Relaxed surfaces of WO3 (P6)

Miller indices refer to the conventional cell with roughly a = 10.1 Å, c = 3.9 Å. A slab's termination, or an adsorbate's site, needn't be the most stable one. Unless it was free, the lattice is the bulk crystal's, which may come from another functional.

A (10-10) slab with H2O added as an adsorbate (2 H, 37 O and 12 W atoms), relaxed in r2SCAN with the first 16 atoms held:
51
Lattice="7.738 0 0 0 10.1226 0 0 0 23.6232" pbc="T T F"
O 3.2 1.957 6.12
O 7.053 1.952 6.095
O 7.095 9.755 7.543
O 2.994 9.757 7.562
W 7.158 1.57 7.733
W 3.289 1.551 7.753
O 5.08 1.411 7.987
O 1.21 1.635 8.01
O 5.122 8.165 8.086
O 3.258 3.407 8.445
O 6.844 3.399 8.406
O 3.082 6.403 8.408
O 6.995 6.396 8.394
W 3.405 8.215 8.524
W 7.202 8.223 8.597
O 1.232 8.233 8.694
O 1.169 4.791 9.493
W 3.272 4.758 9.645
W 7.131 4.723 9.668
O 5.043 5.053 9.685
O 6.995 1.199 9.908
O 3.175 1.112 9.987
O 3.546 8.707 10.181
O 6.741 8.73 10.227
O 2.725 6.363 10.966
O 7.014 3.751 11.126
O 3.155 3.854 11.152
O 7.117 6.275 11.154
O 1.215 10.075 11.299
W 7.209 0.255 11.359
W 3.341 0.241 11.511
O 5.112 0.231 11.661
W 2.814 6.891 12.62
O 4.931 6.977 12.587
O 2.975 1.549 12.715
O 7.198 1.475 12.697
O 3.05 8.742 12.673
W 6.677 6.82 12.825
O 7.017 8.828 12.757
O 5.092 3.197 13.11
O 1.112 6.874 13.072
O 1.23 3.511 13.158
W 7.196 3.285 13.398
W 3.321 3.378 13.385
O 6.765 5.119 13.521
O 3.265 5.31 13.52
H 7.137 9.1 13.681
O 6.757 7.372 14.697
O 7.112 2.872 15.036
O 3.2 3.042 15.035
H 7.073 6.775 15.38

A (10-10) slab with H2O added as an adsorbate (2 H, 37 O and 12 W atoms), relaxed in r2SCAN with the first 16 atoms held:
51
Lattice="7.738 0 0 0 10.1226 0 0 0 23.6232" pbc="T T F"
O 3.2 1.957 6.12
O 7.053 1.952 6.095
O 7.095 9.755 7.543
O 2.994 9.757 7.562
W 7.158 1.57 7.733
W 3.289 1.551 7.753
O 5.08 1.411 7.987
O 1.21 1.635 8.01
O 5.122 8.165 8.086
O 3.258 3.407 8.445
O 6.844 3.399 8.406
O 3.082 6.403 8.408
O 6.995 6.396 8.394
W 3.405 8.215 8.524
W 7.202 8.223 8.597
O 1.232 8.233 8.694
O 1.176 4.797 9.462
W 7.136 4.743 9.609
W 3.273 4.77 9.633
O 5.042 5.073 9.669
O 3.17 1.13 9.991
O 7.034 1.17 9.956
O 3.539 8.73 10.177
O 6.724 8.789 10.176
O 2.693 6.392 10.978
O 7.169 6.387 11.043
O 7.008 3.861 11.126
O 3.16 3.895 11.157
O 1.239 10.109 11.408
W 3.336 0.28 11.525
W 7.215 0.275 11.464
O 5.106 0.261 11.684
O 4.963 6.973 12.517
W 2.812 6.937 12.623
W 6.726 6.968 12.642
O 3.017 1.618 12.719
O 7.18 1.606 12.693
O 3.11 8.767 12.71
O 7.011 8.801 12.669
O 5.105 3.352 13.116
O 1.253 3.598 13.144
O 1.109 6.981 13.116
W 3.326 3.445 13.384
W 7.205 3.446 13.381
O 6.868 5.305 13.542
O 3.255 5.392 13.561
O 6.595 7.496 14.87
O 7.111 3.033 15.02
O 3.212 3.09 15.034
H 7.037 8.33 15.07
H 6.968 6.805 15.429

A (10-10) slab with H2O added as an adsorbate (2 H, 37 O and 12 W atoms), relaxed in r2SCAN with the first 16 atoms held:
51
Lattice="7.738 0 0 0 10.1226 0 0 0 23.6232" pbc="T T F"
O 3.2 1.957 6.12
O 7.053 1.952 6.095
O 7.095 9.755 7.543
O 2.994 9.757 7.562
W 7.158 1.57 7.733
W 3.289 1.551 7.753
O 5.08 1.411 7.987
O 1.21 1.635 8.01
O 5.122 8.165 8.086
O 3.258 3.407 8.445
O 6.844 3.399 8.406
O 3.082 6.403 8.408
O 6.995 6.396 8.394
W 3.405 8.215 8.524
W 7.202 8.223 8.597
O 1.232 8.233 8.694
O 1.185 4.803 9.468
W 7.142 4.743 9.595
W 3.28 4.768 9.647
O 5.049 5.068 9.666
O 3.16 1.126 9.964
O 7.033 1.188 9.983
O 3.542 8.73 10.173
O 6.733 8.801 10.18
O 7.207 6.411 10.965
O 7.007 3.894 11.134
O 2.794 6.374 11.055
O 3.166 3.863 11.151
O 1.224 10.119 11.416
W 3.337 0.276 11.501
W 7.204 0.294 11.487
O 5.109 0.264 11.678
O 5.005 6.969 12.537
W 6.775 6.959 12.563
O 3.102 8.8 12.648
O 3.008 1.606 12.701
O 7.179 1.631 12.709
W 2.853 6.952 12.707
O 7.018 8.774 12.739
O 5.126 3.354 13.119
O 1.241 3.597 13.149
O 1.119 6.981 13.086
W 3.337 3.413 13.381
W 7.198 3.487 13.393
O 3.247 5.309 13.541
O 6.898 5.395 13.589
O 3.337 7.517 14.886
O 3.215 3.027 15.026
O 7.106 3.088 15.033
H 3.025 8.391 15.144
H 3.053 6.873 15.545

A (10-10) slab with NH3 added as an adsorbate (3 H, 1 N, 36 O and 12 W atoms), relaxed in r2SCAN with the first 16 atoms held:
52
Lattice="7.738 0 0 0 10.1226 0 0 0 23.6232" pbc="T T F"
O 3.2 1.957 6.12
O 7.053 1.952 6.095
O 7.095 9.755 7.543
O 2.994 9.757 7.562
W 7.158 1.57 7.733
W 3.289 1.551 7.753
O 5.08 1.411 7.987
O 1.21 1.635 8.01
O 5.122 8.165 8.086
O 3.258 3.407 8.445
O 6.844 3.399 8.406
O 3.082 6.403 8.408
O 6.995 6.396 8.394
W 3.405 8.215 8.524
W 7.202 8.223 8.597
O 1.232 8.233 8.694
O 1.175 4.802 9.47
W 7.134 4.741 9.618
W 3.27 4.767 9.633
O 5.039 5.068 9.672
O 7.028 1.168 9.949
O 3.182 1.134 9.993
O 3.539 8.728 10.179
O 6.72 8.786 10.175
O 2.703 6.395 10.988
O 7.013 3.84 11.124
O 7.143 6.371 11.057
O 3.156 3.893 11.159
O 1.245 10.108 11.389
W 3.339 0.274 11.521
W 7.221 0.268 11.453
O 5.107 0.248 11.69
W 2.807 6.931 12.635
O 4.957 6.995 12.594
O 7.026 8.798 12.65
O 3.017 1.607 12.722
O 7.182 1.59 12.689
W 6.724 6.972 12.67
O 3.096 8.762 12.718
O 5.101 3.334 13.11
O 1.105 6.966 13.138
O 1.26 3.579 13.152
W 3.325 3.432 13.386
W 7.209 3.429 13.379
O 6.865 5.271 13.519
O 3.256 5.384 13.571
N 6.628 7.478 14.93
O 7.103 3.011 15.019
O 3.222 3.08 15.039
H 6.204 8.383 15.101
H 7.58 7.513 15.28
H 6.133 6.765 15.453

A (10-10) slab with NH3 added as an adsorbate (3 H, 1 N, 36 O and 12 W atoms), relaxed in r2SCAN with the first 16 atoms held:
52
Lattice="7.738 0 0 0 10.1226 0 0 0 23.6232" pbc="T T F"
O 3.2 1.957 6.12
O 7.053 1.952 6.095
O 7.095 9.755 7.543
O 2.994 9.757 7.562
W 7.158 1.57 7.733
W 3.289 1.551 7.753
O 5.08 1.411 7.987
O 1.21 1.635 8.01
O 5.122 8.165 8.086
O 3.258 3.407 8.445
O 6.844 3.399 8.406
O 3.082 6.403 8.408
O 6.995 6.396 8.394
W 3.405 8.215 8.524
W 7.202 8.223 8.597
O 1.232 8.233 8.694
O 1.182 4.815 9.484
W 7.138 4.739 9.599
W 3.281 4.766 9.656
O 5.051 5.061 9.668
O 3.166 1.127 9.96
O 7.023 1.19 9.982
O 3.543 8.727 10.173
O 6.735 8.798 10.183
O 7.155 6.409 10.978
O 3.169 3.843 11.149
O 7.009 3.889 11.136
O 2.842 6.36 11.076
O 1.222 10.121 11.397
W 3.337 0.271 11.493
W 7.204 0.29 11.481
O 5.109 0.249 11.684
O 5.006 6.995 12.648
W 6.78 6.954 12.587
O 3.076 8.797 12.627
O 3.004 1.59 12.701
O 7.18 1.617 12.713
W 2.848 6.952 12.738
O 7.035 8.77 12.749
O 5.132 3.334 13.12
O 1.11 6.964 13.104
O 1.239 3.575 13.154
W 3.342 3.395 13.383
W 7.198 3.471 13.4
O 3.241 5.276 13.527
O 6.903 5.38 13.6
N 3.274 7.541 14.945
O 3.222 3.007 15.03
O 7.106 3.071 15.041
H 4.159 8.033 15.008
H 2.558 8.177 15.28
H 3.305 6.734 15.558

A (10-10) slab (36 O and 12 W atoms), relaxed in r2SCAN with the first 16 atoms held:
48
Lattice="7.738 0 0 0 10.1226 0 0 0 23.6232" pbc="T T F"
O 3.2 1.957 6.12
O 7.053 1.952 6.095
O 7.095 9.755 7.543
O 2.994 9.757 7.562
W 7.158 1.57 7.733
W 3.289 1.551 7.753
O 5.08 1.411 7.987
O 1.21 1.635 8.01
O 5.122 8.165 8.086
O 3.258 3.407 8.445
O 6.844 3.399 8.406
O 3.082 6.403 8.408
O 6.995 6.396 8.394
W 3.405 8.215 8.524
W 7.202 8.223 8.597
O 1.232 8.233 8.694
O 1.186 4.782 9.439
W 7.149 4.748 9.588
W 3.283 4.775 9.63
O 5.05 5.076 9.657
O 3.15 1.13 9.998
O 7.055 1.183 9.994
O 3.534 8.743 10.172
O 6.739 8.809 10.179
O 7.25 6.417 10.941
O 2.71 6.393 10.954
O 7.006 3.909 11.131
O 3.166 3.905 11.156
W 3.331 0.301 11.543
W 7.203 0.309 11.513
O 1.229 10.122 11.479
O 5.106 0.285 11.687
O 4.992 6.957 12.411
W 6.759 6.977 12.521
W 2.825 6.96 12.595
O 3.032 1.66 12.718
O 7.171 1.671 12.709
O 3.152 8.783 12.711
O 6.978 8.792 12.735
O 1.113 7.025 13.032
O 5.112 3.438 13.121
O 1.245 3.665 13.141
W 3.325 3.49 13.384
W 7.196 3.533 13.387
O 3.254 5.441 13.565
O 6.886 5.442 13.575
O 3.209 3.123 15.026
O 7.106 3.131 15.021
